Relaxed surfaces of Ce7Pa2Y2Pt2O24 (Immm)

Miller indices refer to the conventional cell with roughly a = 5.5 Å, b = 10.9 Å, c = 16.5 Å. A slab's termination, or an adsorbate's site, needn't be the most stable one. Unless it was free, the lattice is the bulk crystal's, which may come from another functional.

A (123) slab with H2O added as an adsorbate (21 Ce, 2 H, 73 O, 6 Pa, 6 Pt and 6 Y atoms), relaxed in r2SCAN+U with the first 37 atoms held:
114
Lattice="10.2612 0 0 -2.8689 15.143 0 0 0 23.644" pbc="T T F"
O 5.432 14.85 6.483
O 0.677 2.019 6.584
O 5.979 10.862 6.607
O 1.946 12.049 6.58
Pt 5.597 12.832 6.556
O -1.381 13.719 6.566
O 4.39 0.86 6.684
O 7.198 3.354 6.672
O 3.564 4.706 6.727
O -0.122 5.799 6.699
O 6.435 7.15 6.732
O 2.632 8.431 6.655
O -0.683 9.641 6.659
Pa 0.078 0.127 7.309
Ce 6.461 1.343 7.4
Ce 9.406 3.889 7.389
Ce 0.672 13.949 7.391
Y 2.88 2.574 7.508
Ce 5.712 5.09 7.491
Ce 2.126 6.292 7.454
Y 8.684 7.501 7.549
Ce 5.126 8.789 7.472
Pa 1.306 9.989 7.46
Ce 8.092 11.231 7.457
O 8.743 1.702 8.123
Pt 3.228 12.372 8.098
O 6.717 13.127 8.101
O 2.128 0.464 8.241
O 4.255 6.801 8.235
O 7.303 9.232 8.239
O 3.512 10.401 8.166
O -0.115 11.709 8.2
O 2.87 14.327 8.225
O 5.045 2.967 8.258
O 1.382 4.216 8.296
O 7.932 5.438 8.281
O 0.623 7.987 8.284
O 6.379 1.192 9.732
O 1.363 10.06 9.728
O 7.959 11.383 9.747
O 0.714 13.877 9.748
O 7.336 15.095 9.677
Pt 9.798 1.907 9.788
O 2.831 2.601 9.819
O 9.481 3.878 9.786
O 5.731 5.067 9.798
O 2.081 6.265 9.792
O 8.686 7.531 9.81
O 5.068 8.862 9.755
O 4.324 12.654 9.774
Pa 1.425 4.262 10.527
Y -0.088 11.759 10.546
Ce 2.13 0.391 10.608
Ce 4.951 2.983 10.567
Ce 7.907 5.504 10.573
Y 4.303 6.757 10.582
Ce 0.61 8.028 10.562
Ce 7.236 9.261 10.564
Ce 3.602 10.491 10.557
Ce 6.558 13.026 10.552
Pa 2.783 14.249 10.583
O 4.271 0.739 11.303
Pt 7.534 1.466 11.342
O -0.122 5.884 11.338
O 5.777 10.986 11.31
O 2.138 12.244 11.33
O 4.993 14.642 11.343
O 0.704 2.158 11.392
O 3.506 4.63 11.379
O 6.515 7.155 11.396
O 2.848 8.458 11.395
O -0.865 9.645 11.357
O -1.488 13.484 11.368
O 7.1 3.418 11.479
O 1.296 4.201 12.826
O 3.599 10.519 12.842
O 6.558 13.074 12.837
O 2.854 14.282 12.844
O 4.318 6.807 12.934
O 7.175 9.288 12.893
O -0.045 11.677 12.881
O 2.091 0.487 12.964
O 8.599 1.698 12.989
O 4.884 2.861 12.965
O 7.747 5.385 13.033
Pt 0.963 6.156 13.014
O 0.691 8.128 12.965
Y 5.798 11.022 13.583
Y 4.296 0.673 13.679
Ce 0.565 2.084 13.746
Ce 3.503 4.609 13.747
Ce 6.383 7.291 13.677
Pa 2.909 8.524 13.665
Ce -0.918 9.733 13.652
Ce 2.109 12.184 13.67
Ce -1.489 13.434 13.65
Ce 5.1 14.626 13.745
Pa 6.977 3.245 13.827
O 10.118 0.013 14.45
O 8.042 11.381 14.401
O 4.36 12.702 14.429
O 0.664 13.724 14.372
O 2.243 6.478 14.54
O 8.488 7.654 14.529
O 4.903 8.869 14.472
O 1.604 10.076 14.486
O 6.481 1.327 14.566
O 5.581 4.793 14.578
Pt 8.866 5.685 14.577
O 2.441 2.816 14.676
O 9.021 3.667 14.654
H 3.257 1.983 15.698
O 3.865 1.215 15.977
H 4.627 1.576 16.439

A (123) slab with H2O added as an adsorbate (21 Ce, 2 H, 73 O, 6 Pa, 6 Pt and 6 Y atoms), relaxed in r2SCAN+U with the first 37 atoms held:
114
Lattice="10.2612 0 0 -2.8689 15.143 0 0 0 23.644" pbc="T T F"
O 5.432 14.85 6.483
O 0.677 2.019 6.584
O 5.979 10.862 6.607
O 1.946 12.049 6.58
Pt 5.597 12.832 6.556
O -1.381 13.719 6.566
O 4.39 0.86 6.684
O 7.198 3.354 6.672
O 3.564 4.706 6.727
O -0.122 5.799 6.699
O 6.435 7.15 6.732
O 2.632 8.431 6.655
O -0.683 9.641 6.659
Pa 0.078 0.127 7.309
Ce 6.461 1.343 7.4
Ce 9.406 3.889 7.389
Ce 0.672 13.949 7.391
Y 2.88 2.574 7.508
Ce 5.712 5.09 7.491
Ce 2.126 6.292 7.454
Y 8.684 7.501 7.549
Ce 5.126 8.789 7.472
Pa 1.306 9.989 7.46
Ce 8.092 11.231 7.457
O 8.743 1.702 8.123
Pt 3.228 12.372 8.098
O 6.717 13.127 8.101
O 2.128 0.464 8.241
O 4.255 6.801 8.235
O 7.303 9.232 8.239
O 3.512 10.401 8.166
O -0.115 11.709 8.2
O 2.87 14.327 8.225
O 5.045 2.967 8.258
O 1.382 4.216 8.296
O 7.932 5.438 8.281
O 0.623 7.987 8.284
O 6.379 1.185 9.724
O 1.363 10.059 9.731
O 7.954 11.365 9.741
O 0.71 13.886 9.747
O 7.33 15.1 9.674
Pt 9.803 1.917 9.784
O 2.832 2.606 9.809
O 9.497 3.89 9.786
O 5.727 5.07 9.801
O 2.091 6.269 9.792
O 8.686 7.529 9.833
O 5.062 8.868 9.753
O 4.321 12.652 9.773
Ce 4.974 2.99 10.539
Pa 1.439 4.26 10.529
Ce 3.602 10.506 10.549
Ce 2.116 0.381 10.582
Ce 7.9 5.494 10.603
Y 4.289 6.761 10.595
Ce 0.614 8.029 10.568
Ce 7.228 9.256 10.568
Y -0.094 11.755 10.551
Ce 6.56 13.018 10.554
Pa 2.778 14.253 10.587
O 4.254 0.765 11.312
Pt 7.551 1.444 11.324
O -0.069 5.877 11.339
O 5.779 10.986 11.314
O 2.126 12.262 11.331
O -1.512 13.447 11.338
O 4.983 14.618 11.345
O 0.705 2.183 11.391
O 7.16 3.396 11.426
O 3.509 4.623 11.378
O 6.464 7.159 11.408
O 2.858 8.478 11.404
O -0.858 9.652 11.374
O 3.588 10.559 12.83
O 2.832 14.307 12.832
O 2.037 0.408 12.876
O 4.973 2.908 12.867
O 1.341 4.183 12.903
O 7.175 9.276 12.89
O -0.038 11.709 12.911
O 6.551 13.084 12.85
O 8.623 1.66 12.97
O 7.724 5.386 12.991
Pt 0.963 6.137 13.025
O 4.225 6.795 13.014
O 0.702 8.118 12.982
Y 4.219 0.804 13.615
Y 5.796 11.02 13.582
Ce -1.497 13.431 13.638
Ce 0.589 2.041 13.729
Ce 3.563 4.482 13.72
Ce 6.388 7.229 13.68
Pa 2.919 8.592 13.654
Ce -0.951 9.712 13.656
Ce 2.093 12.252 13.675
Ce 5.07 14.643 13.741
Pa 7.055 3.281 13.795
O 2.742 2.522 14.428
O 8.027 11.363 14.398
O 4.331 12.727 14.428
O 0.659 13.82 14.403
O 10.14 0.028 14.459
O 6.44 1.373 14.517
O 5.593 4.799 14.547
O 8.453 7.648 14.543
O 4.884 8.908 14.451
O 1.636 10.082 14.498
O 9.094 3.633 14.596
Pt 8.894 5.672 14.616
O 2.083 6.396 14.725
H 1.344 6.272 15.41
O -0.08 5.932 16.12
H -0.398 6.69 16.622

A (123) slab with H2O added as an adsorbate (21 Ce, 2 H, 73 O, 6 Pa, 6 Pt and 6 Y atoms), relaxed in r2SCAN+U with the first 37 atoms held:
114
Lattice="10.2612 0 0 -2.8689 15.143 0 0 0 23.644" pbc="T T F"
O 5.432 14.85 6.483
O 0.677 2.019 6.584
O 5.979 10.862 6.607
O 1.946 12.049 6.58
Pt 5.597 12.832 6.556
O -1.381 13.719 6.566
O 4.39 0.86 6.684
O 7.198 3.354 6.672
O 3.564 4.706 6.727
O -0.122 5.799 6.699
O 6.435 7.15 6.732
O 2.632 8.431 6.655
O -0.683 9.641 6.659
Pa 0.078 0.127 7.309
Ce 6.461 1.343 7.4
Ce 9.406 3.889 7.389
Ce 0.672 13.949 7.391
Y 2.88 2.574 7.508
Ce 5.712 5.09 7.491
Ce 2.126 6.292 7.454
Y 8.684 7.501 7.549
Ce 5.126 8.789 7.472
Pa 1.306 9.989 7.46
Ce 8.092 11.231 7.457
O 8.743 1.702 8.123
Pt 3.228 12.372 8.098
O 6.717 13.127 8.101
O 2.128 0.464 8.241
O 4.255 6.801 8.235
O 7.303 9.232 8.239
O 3.512 10.401 8.166
O -0.115 11.709 8.2
O 2.87 14.327 8.225
O 5.045 2.967 8.258
O 1.382 4.216 8.296
O 7.932 5.438 8.281
O 0.623 7.987 8.284
O 6.378 1.189 9.73
O 1.362 10.059 9.731
O 7.95 11.367 9.74
O 7.329 15.097 9.674
Pt 9.799 1.913 9.785
O 2.83 2.605 9.811
O 9.49 3.883 9.781
O 5.732 5.068 9.8
O 2.09 6.268 9.787
O 8.687 7.531 9.824
O 5.066 8.865 9.755
O 4.318 12.651 9.777
O 0.71 13.886 9.751
Ce 4.969 2.994 10.547
Pa 1.437 4.262 10.528
Y -0.095 11.756 10.549
Ce 2.115 0.381 10.582
Ce 7.908 5.496 10.593
Y 4.296 6.759 10.59
Ce 0.614 8.027 10.562
Ce 7.23 9.256 10.565
Ce 3.598 10.496 10.56
Ce 6.555 13.017 10.554
Pa 2.777 14.253 10.591
O 4.252 0.767 11.317
Pt 7.546 1.453 11.334
O -0.089 5.868 11.325
O 5.774 10.983 11.317
O 2.128 12.256 11.335
O -1.516 13.447 11.339
O 4.98 14.626 11.347
O 0.7 2.181 11.393
O 7.156 3.409 11.448
O 3.506 4.628 11.374
O 6.492 7.153 11.403
O 2.857 8.465 11.4
O -0.863 9.657 11.369
O 3.582 10.539 12.844
O 2.83 14.304 12.835
O 2.036 0.409 12.876
O 4.962 2.917 12.881
O 1.344 4.193 12.894
O 7.169 9.275 12.894
O -0.037 11.71 12.905
O 6.541 13.08 12.85
O 8.608 1.661 12.989
O 7.726 5.392 13.039
Pt 0.984 6.149 12.999
O 4.278 6.794 12.972
O 0.697 8.122 12.957
Y 4.208 0.807 13.618
Ce -0.935 9.723 13.649
Y 5.787 11.015 13.583
Ce -1.5 13.431 13.639
Ce 0.599 2.041 13.725
Ce 3.543 4.537 13.733
Ce 6.386 7.256 13.678
Pa 2.905 8.543 13.667
Ce 2.091 12.235 13.677
Ce 5.068 14.636 13.74
Pa 7.027 3.27 13.81
O 2.711 2.528 14.436
O 8.03 11.366 14.397
O 4.327 12.719 14.431
O 0.653 13.814 14.404
O 10.139 0.022 14.458
O 6.421 1.371 14.533
O 8.492 7.66 14.546
O 4.887 8.88 14.466
O 1.606 10.065 14.5
O 9.084 3.645 14.602
O 5.585 4.799 14.571
Pt 8.921 5.68 14.588
O 2.138 6.446 14.641
H 0.955 6.215 15.596
O 0.062 6.015 16.095
H -0.201 6.843 16.517

A (123) slab with NH3 added as an adsorbate (21 Ce, 3 H, 1 N, 72 O, 6 Pa, 6 Pt and 6 Y atoms), relaxed in r2SCAN+U with the first 37 atoms held:
115
Lattice="10.2612 0 0 -2.8689 15.143 0 0 0 23.644" pbc="T T F"
O 5.432 14.85 6.483
O 0.677 2.019 6.584
O 5.979 10.862 6.607
O 1.946 12.049 6.58
Pt 5.597 12.832 6.556
O -1.381 13.719 6.566
O 4.39 0.86 6.684
O 7.198 3.354 6.672
O 3.564 4.706 6.727
O -0.122 5.799 6.699
O 6.435 7.15 6.732
O 2.632 8.431 6.655
O -0.683 9.641 6.659
Pa 0.078 0.127 7.309
Ce 6.461 1.343 7.4
Ce 9.406 3.889 7.389
Ce 0.672 13.949 7.391
Y 2.88 2.574 7.508
Ce 5.712 5.09 7.491
Ce 2.126 6.292 7.454
Y 8.684 7.501 7.549
Ce 5.126 8.789 7.472
Pa 1.306 9.989 7.46
Ce 8.092 11.231 7.457
O 8.743 1.702 8.123
Pt 3.228 12.372 8.098
O 6.717 13.127 8.101
O 2.128 0.464 8.241
O 4.255 6.801 8.235
O 7.303 9.232 8.239
O 3.512 10.401 8.166
O -0.115 11.709 8.2
O 2.87 14.327 8.225
O 5.045 2.967 8.258
O 1.382 4.216 8.296
O 7.932 5.438 8.281
O 0.623 7.987 8.284
O 6.381 1.183 9.727
O 1.363 10.059 9.732
O 7.954 11.365 9.741
O 0.71 13.886 9.747
O 7.33 15.099 9.673
Pt 9.803 1.916 9.784
O 2.832 2.605 9.808
O 9.496 3.888 9.786
O 5.725 5.07 9.803
O 2.09 6.269 9.791
O 8.686 7.531 9.833
O 5.06 8.87 9.752
O 4.32 12.653 9.774
Ce 4.972 2.991 10.539
Pa 1.438 4.261 10.529
Ce 2.117 0.381 10.58
Ce 7.897 5.494 10.606
Y 4.289 6.762 10.597
Ce 0.612 8.028 10.568
Ce 7.227 9.256 10.567
Ce 3.6 10.504 10.552
Y -0.094 11.754 10.55
Ce 6.56 13.018 10.555
Pa 2.778 14.253 10.587
O 4.254 0.766 11.314
Pt 7.553 1.444 11.326
O -0.073 5.876 11.338
O 5.777 10.987 11.316
O 2.126 12.261 11.332
O -1.511 13.447 11.339
O 4.985 14.617 11.35
O 0.706 2.178 11.39
O 7.157 3.393 11.423
O 3.505 4.623 11.379
O 6.463 7.166 11.403
O 2.857 8.476 11.407
O -0.859 9.652 11.375
O 3.585 10.556 12.835
O 2.831 14.307 12.833
O 2.038 0.409 12.878
O 4.971 2.912 12.869
O 1.336 4.181 12.904
O 7.172 9.278 12.892
O -0.039 11.71 12.912
O 6.551 13.082 12.853
O 8.625 1.674 12.973
O 7.706 5.384 12.981
Pt 0.962 6.135 13.023
O 4.229 6.789 13.011
O 0.702 8.116 12.981
Y 4.221 0.804 13.615
Y 5.794 11.018 13.583
Ce -1.497 13.427 13.638
Ce 0.595 2.032 13.721
Ce 3.56 4.493 13.72
Ce 6.394 7.227 13.678
Pa 2.915 8.58 13.66
Ce -0.952 9.71 13.657
Ce 2.092 12.248 13.676
Ce 5.067 14.645 13.739
Pa 7.052 3.289 13.795
O 2.738 2.523 14.44
O 8.027 11.363 14.402
O 4.331 12.729 14.431
O 0.66 13.818 14.407
O 10.14 0.031 14.461
O 6.439 1.376 14.517
O 8.458 7.659 14.538
O 4.877 8.904 14.456
O 1.632 10.078 14.501
O 9.078 3.637 14.645
O 5.586 4.795 14.561
Pt 8.896 5.679 14.638
O 2.08 6.397 14.722
H 1.296 6.254 15.432
N -0.06 5.972 16.138
H -0.369 6.758 16.704
H -0.064 5.165 16.755

A (123) slab with NH3 added as an adsorbate (21 Ce, 3 H, 1 N, 72 O, 6 Pa, 6 Pt and 6 Y atoms), relaxed in r2SCAN+U with the first 37 atoms held:
115
Lattice="10.2612 0 0 -2.8689 15.143 0 0 0 23.644" pbc="T T F"
O 5.432 14.85 6.483
O 0.677 2.019 6.584
O 5.979 10.862 6.607
O 1.946 12.049 6.58
Pt 5.597 12.832 6.556
O -1.381 13.719 6.566
O 4.39 0.86 6.684
O 7.198 3.354 6.672
O 3.564 4.706 6.727
O -0.122 5.799 6.699
O 6.435 7.15 6.732
O 2.632 8.431 6.655
O -0.683 9.641 6.659
Pa 0.078 0.127 7.309
Ce 6.461 1.343 7.4
Ce 9.406 3.889 7.389
Ce 0.672 13.949 7.391
Y 2.88 2.574 7.508
Ce 5.712 5.09 7.491
Ce 2.126 6.292 7.454
Y 8.684 7.501 7.549
Ce 5.126 8.789 7.472
Pa 1.306 9.989 7.46
Ce 8.092 11.231 7.457
O 8.743 1.702 8.123
Pt 3.228 12.372 8.098
O 6.717 13.127 8.101
O 2.128 0.464 8.241
O 4.255 6.801 8.235
O 7.303 9.232 8.239
O 3.512 10.401 8.166
O -0.115 11.709 8.2
O 2.87 14.327 8.225
O 5.045 2.967 8.258
O 1.382 4.216 8.296
O 7.932 5.438 8.281
O 0.623 7.987 8.284
O 6.38 1.186 9.733
O 1.363 10.059 9.731
O 7.952 11.367 9.74
O 7.329 15.097 9.673
Pt 9.799 1.913 9.785
O 2.829 2.605 9.811
O 9.492 3.883 9.783
O 5.728 5.067 9.801
O 2.082 6.267 9.789
O 8.694 7.532 9.823
O 5.064 8.868 9.753
O 4.318 12.654 9.777
O 0.712 13.885 9.75
Ce 4.966 2.994 10.546
Pa 1.432 4.264 10.532
Y -0.094 11.755 10.547
Ce 2.116 0.38 10.578
Ce 7.909 5.497 10.599
Y 4.299 6.762 10.583
Ce 0.613 8.024 10.565
Ce 7.233 9.257 10.563
Ce 3.597 10.495 10.561
Ce 6.556 13.016 10.554
Pa 2.779 14.253 10.592
O 4.253 0.766 11.318
Pt 7.547 1.453 11.338
O -0.097 5.866 11.345
O 5.774 10.985 11.315
O 2.129 12.255 11.337
O -1.515 13.448 11.338
O 0.702 2.178 11.392
O 7.149 3.404 11.442
O 3.498 4.63 11.372
O 6.501 7.162 11.386
O 2.853 8.463 11.399
O -0.859 9.657 11.37
O 4.984 14.625 11.352
O 3.586 10.535 12.845
O 2.831 14.304 12.837
O 2.039 0.409 12.876
O 4.951 2.922 12.882
O 1.338 4.19 12.902
O 4.299 6.791 12.944
O 7.173 9.281 12.889
O -0.041 11.711 12.904
O 6.543 13.078 12.852
O 8.609 1.678 12.994
O 7.72 5.389 13.02
Pt 0.983 6.148 13.019
O 0.695 8.119 12.965
Y 4.211 0.807 13.619
Y 5.788 11.013 13.58
Ce -1.498 13.426 13.639
Ce 0.615 2.028 13.721
Ce 3.542 4.561 13.724
Ce 6.391 7.254 13.665
Pa 2.908 8.531 13.666
Ce -0.932 9.722 13.65
Ce 2.09 12.228 13.678
Ce 5.067 14.636 13.737
Pa 7.018 3.277 13.806
O 8.033 11.366 14.404
O 4.332 12.721 14.434
O 0.652 13.811 14.408
O 10.143 0.02 14.46
O 6.412 1.375 14.534
O 2.692 2.523 14.455
O 8.473 7.667 14.55
O 4.889 8.872 14.467
O 1.601 10.073 14.498
O 5.58 4.804 14.577
Pt 8.878 5.677 14.632
O 2.209 6.46 14.608
O 9.042 3.644 14.682
H 0.813 6.167 15.832
N -0.127 5.957 16.222
H -0.074 5.127 16.803
H -0.431 6.739 16.793

A (123) slab (21 Ce, 72 O, 6 Pa, 6 Pt and 6 Y atoms), relaxed in r2SCAN+U with the first 37 atoms held:
111
Lattice="10.2612 0 0 -2.8689 15.143 0 0 0 23.644" pbc="T T F"
O 5.432 14.85 6.483
O 0.677 2.019 6.584
O 5.979 10.862 6.607
O 1.946 12.049 6.58
Pt 5.597 12.832 6.556
O -1.381 13.719 6.566
O 4.39 0.86 6.684
O 7.198 3.354 6.672
O 3.564 4.706 6.727
O -0.122 5.799 6.699
O 6.435 7.15 6.732
O 2.632 8.431 6.655
O -0.683 9.641 6.659
Pa 0.078 0.127 7.309
Ce 6.461 1.343 7.4
Ce 9.406 3.889 7.389
Ce 0.672 13.949 7.391
Y 2.88 2.574 7.508
Ce 5.712 5.09 7.491
Ce 2.126 6.292 7.454
Y 8.684 7.501 7.549
Ce 5.126 8.789 7.472
Pa 1.306 9.989 7.46
Ce 8.092 11.231 7.457
O 8.743 1.702 8.123
Pt 3.228 12.372 8.098
O 6.717 13.127 8.101
O 2.128 0.464 8.241
O 4.255 6.801 8.235
O 7.303 9.232 8.239
O 3.512 10.401 8.166
O -0.115 11.709 8.2
O 2.87 14.327 8.225
O 5.045 2.967 8.258
O 1.382 4.216 8.296
O 7.932 5.438 8.281
O 0.623 7.987 8.284
O 6.381 1.193 9.735
O 1.361 10.058 9.731
O 7.952 11.365 9.739
O 7.327 15.1 9.673
Pt 9.797 1.914 9.787
O 2.829 2.608 9.814
O 9.489 3.884 9.779
O 5.73 5.068 9.797
O 2.08 6.265 9.795
O 8.698 7.531 9.817
O 5.067 8.863 9.758
O 4.317 12.653 9.778
O 0.711 13.885 9.75
Pa 1.432 4.264 10.536
Y -0.096 11.755 10.546
Ce 2.114 0.379 10.579
Ce 4.965 2.994 10.552
Ce 7.917 5.499 10.577
Y 4.304 6.762 10.584
Ce 0.613 8.024 10.567
Ce 7.235 9.258 10.566
Ce 3.596 10.493 10.564
Ce 6.554 13.018 10.554
Pa 2.778 14.253 10.593
O 4.25 0.767 11.317
Pt 7.542 1.461 11.345
O 5.774 10.986 11.315
O 2.129 12.253 11.335
O -1.52 13.448 11.334
O 4.981 14.633 11.35
O 0.698 2.183 11.396
O 3.498 4.633 11.381
O -0.106 5.862 11.352
O 6.519 7.151 11.391
O 2.847 8.46 11.399
O -0.859 9.654 11.373
O 7.143 3.419 11.46
O 3.586 10.531 12.845
O 6.538 13.079 12.849
O 2.828 14.302 12.834
O 2.033 0.406 12.872
O 4.949 2.911 12.892
O 1.338 4.191 12.908
O 4.322 6.81 12.93
O 7.165 9.284 12.891
O -0.045 11.716 12.897
O 8.596 1.674 13.009
O 7.757 5.39 13.03
Pt 0.98 6.147 13.033
O 0.696 8.118 12.964
Y 4.194 0.801 13.626
Y 5.787 11.016 13.582
Ce -1.503 13.427 13.64
Ce 0.617 2.031 13.731
Ce 3.537 4.568 13.739
Ce 6.379 7.284 13.673
Pa 2.904 8.528 13.671
Ce -0.917 9.73 13.66
Ce 2.085 12.226 13.677
Ce 5.064 14.629 13.74
Pa 7 3.249 13.825
O 2.69 2.512 14.446
O 8.035 11.367 14.399
O 4.331 12.718 14.431
O 0.645 13.812 14.404
O 10.141 0.02 14.458
O 6.4 1.358 14.55
O 8.49 7.658 14.527
O 4.893 8.876 14.472
O 1.58 10.087 14.478
O 9.038 3.67 14.648
O 5.592 4.805 14.564
Pt 8.875 5.689 14.574
O 2.262 6.471 14.551
